Relaxed structures from a DFT study of F on O's site next to Ti on Hf's site in HfSiO4 (I41/amd)

They can include metastable forms, forms that only their symmetry keeps from distorting, and reference structures, such as a clean host or a free molecule. Many lattices were held, and may come from another functional. Learned potentials proposed many of the starting structures, and made any amorphous part.

A supercell with the defect (1 F, 15 Hf, 63 O, 16 Si and 1 Ti atoms, charge +1), relaxed in r2SCAN:
96
Lattice="-6.5812 -6.5812 -5.9708 -6.5812 6.5812 5.9708 -6.5812 6.5812 -5.9708" pbc="T T T"
O -13.19 0.429 -10.771
Si -13.238 1.641 -9.687
O -12.009 1.64 -8.614
O -14.493 1.662 -8.625
Hf -9.872 1.636 -8.222
O -16.453 3.624 -7.868
O -9.872 -2.871 -7.785
O -9.872 -0.433 -7.808
O -9.872 3.712 -7.787
O -13.165 3.718 -7.134
Si -16.454 4.844 -6.758
Si -9.872 -1.641 -6.725
Hf -13.162 1.646 -6.717
Si -9.872 4.934 -6.717
O -11.085 1.648 -6.311
O -8.659 1.648 -6.311
O -17.663 4.879 -5.666
O -15.244 4.879 -5.666
O -11.078 -1.623 -5.632
O -8.666 -1.622 -5.632
O -11.082 4.962 -5.631
O -8.663 4.962 -5.631
Hf -6.581 -1.648 -5.224
Si -9.872 1.68 -5.235
Hf -13.17 4.935 -5.227
Hf -6.575 4.935 -5.227
O -6.633 -3.727 -4.801
O -13.164 0.431 -4.811
O -6.581 0.431 -4.811
O -13.165 2.854 -4.815
O -6.579 2.854 -4.814
O -13.136 7.01 -4.8
O -16.454 6.999 -4.152
O -9.873 0.472 -4.136
O -9.872 2.883 -4.148
O -9.873 7.083 -4.06
Hf -9.872 -1.531 -3.742
Si -13.16 1.644 -3.73
Si -6.585 1.644 -3.73
Hf -16.453 4.925 -3.749
Hf -9.872 4.948 -3.734
Si -13.088 8.222 -3.716
O -7.81 -1.65 -3.319
O -5.375 -1.649 -3.317
O -14.377 4.931 -3.326
O -11.941 4.94 -3.309
O -7.804 4.94 -3.309
O -5.368 4.931 -3.326
O -14.374 1.643 -2.651
O -11.94 1.647 -2.654
O -7.804 1.647 -2.654
O -5.371 1.643 -2.65
O -11.833 8.243 -2.653
O -14.317 8.221 -2.644
Hf -3.291 1.638 -2.257
Si -6.59 -1.648 -2.239
Hf -9.872 1.663 -2.222
Si -13.164 4.935 -2.24
Si -6.58 4.934 -2.24
Ti -9.872 8.125 -2.066
O -9.872 -0.476 -1.835
O -3.291 -0.437 -1.829
O -9.872 3.755 -1.832
O -9.872 6.202 -1.778
O -6.597 -0.433 -1.16
O -13.172 3.72 -1.157
O -6.573 3.72 -1.157
O -13.152 6.151 -1.164
O -6.592 6.151 -1.163
O -13.162 10.299 -1.163
Hf -13.152 1.641 -0.743
Hf -6.592 1.641 -0.743
Si -9.872 4.943 -0.727
Hf -13.163 8.227 -0.746
O -11.083 1.65 -0.331
O -4.51 1.604 -0.332
O -2.071 1.605 -0.332
O -8.661 1.65 -0.331
O -11.063 8.203 -0.348
O -8.682 8.203 -0.348
O -11.088 4.927 0.341
O -8.657 4.927 0.341
Si -3.291 1.533 0.697
Hf -6.582 4.933 0.747
Si -9.872 1.637 0.751
Si -9.872 8.21 0.76
O -6.529 2.854 1.17
F -3.292 2.916 1.602
O -9.872 2.843 1.84
O -9.872 6.998 1.828
O -9.872 9.424 1.826
Hf -9.872 4.921 2.252
O -7.788 4.932 2.653
O -5.353 4.932 2.652
Si -6.574 4.933 3.731
O -6.567 6.149 4.81

A supercell with the defect (1 F, 15 Hf, 63 O, 16 Si and 1 Ti atoms, charge +1), relaxed in HSE06:
96
Lattice="-6.5812 -6.5812 -5.9708 -6.5812 6.5812 5.9708 -6.5812 6.5812 -5.9708" pbc="T T T"
O -13.192 0.431 -10.772
Si -13.243 1.64 -9.685
O -12.015 1.64 -8.612
O -14.494 1.658 -8.619
Hf -9.872 1.635 -8.223
O -16.454 3.624 -7.867
O -9.872 -2.868 -7.786
O -9.873 -0.435 -7.811
O -9.872 3.714 -7.79
O -13.165 3.721 -7.131
Si -16.454 4.842 -6.759
Si -9.873 -1.64 -6.725
Hf -13.16 1.646 -6.717
Si -9.872 4.932 -6.719
O -11.083 1.649 -6.314
O -8.662 1.649 -6.314
O -17.659 4.881 -5.664
O -15.248 4.881 -5.664
O -11.076 -1.618 -5.631
O -8.669 -1.618 -5.631
O -11.079 4.959 -5.63
O -8.666 4.959 -5.63
Hf -6.582 -1.649 -5.224
Si -9.872 1.681 -5.236
Hf -13.171 4.935 -5.228
Hf -6.574 4.935 -5.228
O -6.637 -3.731 -4.802
O -13.163 0.434 -4.814
O -6.581 0.434 -4.814
O -13.165 2.851 -4.817
O -6.579 2.851 -4.817
O -13.134 7.012 -4.801
O -9.872 0.475 -4.134
O -9.872 2.88 -4.147
O -16.453 7.003 -4.149
O -9.872 7.085 -4.059
Hf -9.872 -1.524 -3.74
Si -13.159 1.644 -3.73
Si -6.585 1.644 -3.73
Hf -16.454 4.926 -3.748
Hf -9.872 4.946 -3.738
Si -13.083 8.221 -3.714
O -5.379 -1.65 -3.319
O -7.808 -1.647 -3.321
O -14.374 4.931 -3.327
O -11.943 4.939 -3.312
O -7.802 4.939 -3.312
O -5.371 4.931 -3.327
O -11.943 1.647 -2.652
O -7.802 1.647 -2.652
O -14.371 1.643 -2.65
O -5.374 1.643 -2.65
O -14.311 8.221 -2.641
O -11.832 8.24 -2.649
Hf -3.291 1.637 -2.257
Si -6.591 -1.648 -2.239
Hf -9.872 1.665 -2.221
Si -13.163 4.934 -2.24
Si -6.581 4.934 -2.24
Ti -9.872 8.116 -2.051
O -9.872 -0.479 -1.837
O -3.291 -0.442 -1.833
O -9.872 3.761 -1.835
O -9.872 6.204 -1.775
O -6.598 -0.435 -1.158
O -13.171 3.723 -1.155
O -6.573 3.723 -1.155
O -13.152 6.148 -1.161
O -6.593 6.148 -1.161
O -13.161 10.302 -1.161
Hf -13.153 1.641 -0.743
Hf -6.592 1.641 -0.743
Si -9.872 4.943 -0.726
Hf -13.165 8.227 -0.747
O -11.056 8.201 -0.353
O -8.689 8.201 -0.353
O -4.508 1.599 -0.337
O -2.074 1.598 -0.338
O -11.08 1.651 -0.333
O -8.664 1.651 -0.333
O -11.085 4.926 0.344
O -8.659 4.926 0.344
Si -3.291 1.53 0.694
Hf -6.581 4.933 0.747
Si -9.872 1.637 0.751
Si -9.872 8.21 0.762
O -6.527 2.85 1.169
F -3.29 2.915 1.587
O -9.872 2.839 1.842
O -9.872 7 1.83
O -9.872 9.422 1.828
Hf -9.872 4.92 2.253
O -5.356 4.935 2.65
O -7.785 4.931 2.652
Si -6.573 4.933 3.732
O -6.566 6.146 4.813

A supercell with the defect (1 F, 15 Hf, 63 O, 16 Si and 1 Ti atoms, charge +1), relaxed in PBEsol:
96
Lattice="-6.5812 -6.5812 -5.9708 -6.5812 6.5812 5.9708 -6.5812 6.5812 -5.9708" pbc="T T T"
O -13.188 0.426 -10.78
Si -13.238 1.64 -9.685
O -12.006 1.639 -8.606
O -14.496 1.661 -8.613
Hf -9.872 1.636 -8.223
O -16.454 3.62 -7.879
O -9.872 -2.873 -7.795
O -9.872 -0.43 -7.821
O -9.872 3.71 -7.796
O -13.164 3.715 -7.124
Si -16.454 4.843 -6.76
Si -9.872 -1.638 -6.727
Hf -13.164 1.646 -6.716
Si -9.872 4.934 -6.717
O -11.088 1.649 -6.321
O -8.656 1.649 -6.321
O -17.664 4.879 -5.657
O -15.243 4.879 -5.657
O -11.081 -1.617 -5.625
O -8.664 -1.618 -5.625
O -11.084 4.964 -5.621
O -8.661 4.964 -5.621
Hf -6.581 -1.648 -5.224
Si -9.872 1.682 -5.236
Hf -13.171 4.935 -5.227
Hf -6.574 4.935 -5.227
O -6.633 -3.726 -4.81
O -13.164 0.428 -4.82
O -6.58 0.428 -4.82
O -13.165 2.857 -4.823
O -6.579 2.857 -4.823
O -13.138 7.008 -4.81
O -9.872 0.471 -4.127
O -9.873 2.886 -4.137
O -16.454 6.998 -4.144
O -9.872 7.085 -4.043
Hf -9.872 -1.531 -3.745
Si -13.16 1.644 -3.73
Si -6.585 1.644 -3.73
Hf -16.454 4.925 -3.75
Hf -9.872 4.949 -3.732
Si -13.088 8.221 -3.715
O -7.813 -1.652 -3.329
O -5.374 -1.649 -3.326
O -14.38 4.931 -3.335
O -11.939 4.94 -3.319
O -7.805 4.94 -3.319
O -5.365 4.931 -3.335
O -14.376 1.642 -2.64
O -11.938 1.647 -2.644
O -7.806 1.647 -2.644
O -5.369 1.643 -2.64
O -14.321 8.22 -2.635
O -11.83 8.243 -2.643
Hf -3.291 1.638 -2.256
Si -6.591 -1.648 -2.239
Hf -9.872 1.662 -2.222
Si -13.165 4.934 -2.24
Si -6.58 4.934 -2.24
Ti -9.872 8.127 -2.069
O -9.872 -0.472 -1.842
O -3.291 -0.435 -1.839
O -9.872 3.753 -1.842
O -9.872 6.204 -1.786
O -6.599 -0.431 -1.151
O -13.151 6.153 -1.154
O -6.594 6.154 -1.154
O -13.162 10.296 -1.153
O -13.173 3.718 -1.147
O -6.571 3.718 -1.147
Hf -13.152 1.641 -0.743
Hf -6.593 1.641 -0.743
Si -9.872 4.942 -0.727
Hf -13.162 8.227 -0.745
O -11.065 8.203 -0.358
O -8.68 8.203 -0.358
O -4.514 1.602 -0.341
O -2.069 1.602 -0.342
O -11.086 1.652 -0.34
O -8.659 1.652 -0.34
O -11.09 4.926 0.351
O -8.655 4.926 0.351
Si -3.291 1.53 0.697
Hf -6.582 4.933 0.747
Si -9.873 1.638 0.751
Si -9.873 8.209 0.759
O -6.53 2.856 1.161
F -3.29 2.922 1.605
O -9.873 2.846 1.849
O -9.873 6.995 1.837
O -9.873 9.426 1.836
Hf -9.872 4.921 2.252
O -7.79 4.932 2.645
O -5.351 4.929 2.642
Si -6.573 4.933 3.732
O -6.565 6.15 4.82

A supercell with the defect (1 F, 15 Hf, 63 O, 16 Si and 1 Ti atoms, charge +1), relaxed in RPBE:
96
Lattice="-6.5812 -6.5812 -5.9708 -6.5812 6.5812 5.9708 -6.5812 6.5812 -5.9708" pbc="T T T"
O -13.187 0.423 -10.769
Si -13.238 1.641 -9.685
O -12.001 1.639 -8.616
O -14.501 1.667 -8.626
Hf -9.872 1.636 -8.223
O -16.453 3.617 -7.871
O -9.872 -2.877 -7.783
O -9.872 -0.428 -7.81
O -9.872 3.706 -7.785
O -13.16 3.712 -7.133
Si -16.453 4.842 -6.76
Si -9.872 -1.64 -6.726
Hf -13.163 1.646 -6.716
Si -9.872 4.934 -6.717
O -11.092 1.646 -6.31
O -8.653 1.646 -6.31
O -17.668 4.877 -5.668
O -15.239 4.877 -5.668
O -11.085 -1.618 -5.634
O -8.66 -1.619 -5.634
O -11.088 4.967 -5.632
O -8.657 4.966 -5.632
Hf -6.581 -1.649 -5.224
Si -9.872 1.682 -5.236
Hf -13.17 4.935 -5.227
Hf -6.574 4.935 -5.227
O -6.633 -3.722 -4.8
O -13.163 0.425 -4.81
O -6.581 0.424 -4.81
O -13.164 2.861 -4.813
O -6.58 2.86 -4.813
O -13.139 7.004 -4.798
O -16.454 6.993 -4.154
O -9.872 0.469 -4.135
O -9.873 2.889 -4.149
O -9.872 7.076 -4.053
Hf -9.872 -1.53 -3.743
Si -13.159 1.644 -3.73
Si -6.585 1.644 -3.73
Hf -16.453 4.925 -3.749
Hf -9.872 4.949 -3.732
Si -13.088 8.223 -3.715
O -7.817 -1.656 -3.317
O -5.37 -1.648 -3.317
O -14.384 4.932 -3.325
O -11.936 4.939 -3.309
O -7.808 4.938 -3.309
O -5.361 4.932 -3.325
O -14.379 1.642 -2.651
O -11.935 1.648 -2.654
O -7.81 1.648 -2.654
O -5.365 1.643 -2.65
O -11.825 8.249 -2.656
O -14.325 8.221 -2.646
Hf -3.291 1.638 -2.258
Si -6.59 -1.648 -2.239
Hf -9.872 1.662 -2.221
Si -13.165 4.935 -2.24
Si -6.58 4.935 -2.24
Ti -9.872 8.133 -2.073
O -9.872 -0.468 -1.83
O -3.291 -0.432 -1.83
O -9.872 3.749 -1.833
O -9.872 6.208 -1.777
O -6.601 -0.427 -1.162
O -13.175 3.715 -1.158
O -6.569 3.715 -1.158
O -13.149 6.158 -1.165
O -6.596 6.158 -1.165
O -13.166 10.293 -1.163
Hf -13.151 1.641 -0.743
Hf -6.593 1.642 -0.743
Si -9.872 4.943 -0.728
Hf -13.163 8.227 -0.745
O -4.517 1.602 -0.33
O -2.065 1.601 -0.331
O -11.089 1.652 -0.329
O -8.656 1.652 -0.329
O -11.07 8.207 -0.348
O -8.675 8.207 -0.347
O -11.093 4.924 0.34
O -8.651 4.924 0.34
Si -3.291 1.526 0.697
Hf -6.583 4.933 0.747
Si -9.872 1.638 0.752
Si -9.873 8.21 0.758
O -6.531 2.86 1.17
F -3.29 2.917 1.607
O -9.872 2.849 1.84
O -9.873 6.991 1.824
O -9.872 9.43 1.826
Hf -9.872 4.921 2.252
O -7.794 4.933 2.654
O -5.347 4.926 2.653
Si -6.573 4.933 3.732
O -6.563 6.154 4.809

A supercell with the defect (1 F, 29 Hf, 119 O, 30 Si and 1 Ti atoms, charge +1), relaxed in r2SCAN:
180
Lattice="9.8718 3.2906 8.9562 3.2906 -9.8718 -8.9562 -3.2906 9.8718 -8.9562" pbc="T T T"
O -0.042 0.43 -16.741
Si -0.09 1.643 -15.659
O 1.208 -1.645 -15.26
O 1.134 1.644 -14.584
Hf 3.264 1.645 -14.185
O 3.283 -0.432 -13.767
O -0.01 3.717 -13.11
Si 3.293 -1.646 -12.687
Hf -0.006 1.648 -12.684
O 2.086 -4.94 -12.28
O 2.066 1.643 -12.278
O 4.493 1.647 -12.279
O 2.079 -1.644 -11.609
O 4.509 -1.649 -11.611
Si 3.296 -4.94 -11.197
Si 3.283 1.644 -11.197
Hf -0.009 4.936 -11.204
O -0.01 0.434 -10.78
O 6.583 0.428 -10.781
O -0.013 2.856 -10.787
O 6.579 2.858 -10.792
O 3.29 -6.153 -10.113
O 3.294 -3.725 -10.118
O 3.293 0.433 -10.116
O 3.278 2.859 -10.117
Hf 3.301 -8.232 -9.702
Hf 3.298 -1.645 -9.703
Si -0.003 1.648 -9.7
Si 6.581 1.646 -9.711
Hf 3.274 4.931 -9.704
O 1.216 -1.638 -9.284
O 5.373 -1.648 -9.29
O -1.213 4.94 -9.294
O 1.217 4.935 -9.287
O 5.36 4.897 -9.295
O 5.368 -4.937 -8.626
O 1.214 1.651 -8.625
O 5.374 1.67 -8.62
O 7.789 1.67 -8.621
O -1.216 8.223 -8.622
Si 6.579 4.818 -8.267
Hf 3.295 -4.935 -8.213
Si 6.589 -1.641 -8.213
Hf 3.289 1.646 -8.209
Si 0.002 4.939 -8.212
O 3.228 -7.016 -7.787
O 3.285 -2.859 -7.795
O 3.299 -0.429 -7.794
O 3.331 3.721 -7.785
O 3.348 6.146 -7.787
F 6.58 6.2 -7.356
O 6.588 -2.851 -7.129
O 6.588 -0.421 -7.136
O 0.013 3.728 -7.129
O 6.58 3.784 -7.055
O 0.015 6.149 -7.128
Hf 6.577 -4.932 -6.716
Si 3.291 -1.644 -6.716
Hf 6.582 1.646 -6.723
Hf 0.005 1.654 -6.714
Si 3.378 4.933 -6.703
Hf -0.001 8.226 -6.714
O 2.061 -4.941 -6.305
O 4.493 -4.937 -6.311
O 2.086 1.647 -6.304
O 4.518 1.653 -6.296
O 8.647 1.656 -6.297
O 2.084 8.223 -6.308
O 4.517 8.218 -6.304
O 2.074 -1.648 -5.638
O 4.507 -1.642 -5.637
O 8.667 -1.64 -5.637
O 2.153 4.933 -5.629
O 4.631 4.951 -5.639
O 8.529 4.952 -5.638
Si 3.282 -4.938 -5.229
Hf 6.587 -1.641 -5.224
Si 3.298 1.647 -5.223
Si 9.868 1.65 -5.224
Hf 0.023 4.938 -5.232
Si 3.296 8.22 -5.227
Ti 6.58 4.829 -5.046
O 6.581 6.909 -4.883
O 6.567 -6.148 -4.813
O 6.575 -3.718 -4.813
O 0.001 0.432 -4.805
O 6.583 0.467 -4.82
O 0.013 2.861 -4.812
O 6.581 2.911 -4.765
O 0.009 7.011 -4.812
O 3.298 7.004 -4.152
O 3.284 -3.725 -4.15
O 9.872 -3.722 -4.146
O 3.291 0.433 -4.144
O 9.875 0.436 -4.145
O 3.311 2.863 -4.146
O 9.855 2.865 -4.146
O 3.295 9.433 -4.147
Si 6.58 8.128 -3.772
Si 6.573 -4.934 -3.734
Hf 3.293 -1.646 -3.733
Hf 9.881 -1.639 -3.738
Si 0.004 1.65 -3.73
Si 6.583 1.651 -3.711
Hf 3.294 4.935 -3.727
O 1.21 -1.656 -3.322
O 5.372 -1.638 -3.319
O 7.799 -1.64 -3.32
O 1.223 4.931 -3.321
O 5.393 4.91 -3.328
O 7.768 4.91 -3.328
O 5.359 -4.936 -2.655
O 7.788 -4.935 -2.656
O 1.217 1.648 -2.651
O 5.371 8.163 -2.682
O 7.79 8.166 -2.682
O 5.367 1.645 -2.643
O 7.798 1.645 -2.643
Hf 9.869 -4.938 -2.272
Si 6.586 -1.647 -2.239
Hf 3.291 1.641 -2.236
Hf 9.876 1.647 -2.239
Si 6.58 4.919 -2.214
Hf 3.296 8.22 -2.245
O 3.286 -2.862 -1.829
O 9.873 -2.868 -1.813
O 3.286 -0.434 -1.825
O 9.877 -0.432 -1.83
O 3.301 3.719 -1.825
O 3.305 6.141 -1.83
O 6.586 -2.863 -1.159
O 6.584 -0.436 -1.156
O 6.58 6.137 -1.155
O 6.574 10.29 -1.168
O 6.581 3.708 -1.147
Si 9.872 -1.641 -0.751
Hf 6.582 8.219 -0.758
Si 3.287 -1.649 -0.747
Hf 6.578 1.634 -0.729
Si 3.295 4.932 -0.744
O 11.089 -4.977 -0.339
O 2.068 1.647 -0.326
O 4.498 1.639 -0.322
O 8.658 1.647 -0.324
O 4.51 8.23 -0.342
O 4.503 -1.649 0.332
O 8.665 -1.627 0.341
O 11.078 -1.628 0.341
O 4.505 4.932 0.338
O 8.657 4.94 0.337
Hf 6.575 -1.65 0.745
Si 9.874 1.675 0.745
Hf 6.584 11.515 0.748
Si 3.281 1.645 0.753
Hf 6.581 4.934 0.761
O 6.581 0.426 1.167
O 6.577 2.855 1.17
O 6.586 7.015 1.157
O 6.58 9.443 1.158
O 3.27 0.432 1.833
O 9.872 0.461 1.838
O 3.27 2.858 1.833
O 9.873 2.872 1.835
Hf 9.871 -1.538 2.23
Si 6.572 1.641 2.248
Si 6.591 8.229 2.237
O 5.365 4.938 2.655
O 7.797 4.94 2.655
O 5.354 1.641 3.321
O 7.791 1.637 3.323
O 7.808 8.228 3.316
Si 6.581 4.938 3.728
Hf 9.87 1.656 3.754
O 9.87 -0.487 4.135
O 6.58 3.722 4.805
Hf 6.57 1.639 5.221
O 8.657 1.639 5.636
O 8.66 4.94 6.303
Si 9.87 1.636 6.717
O 9.879 2.852 7.796
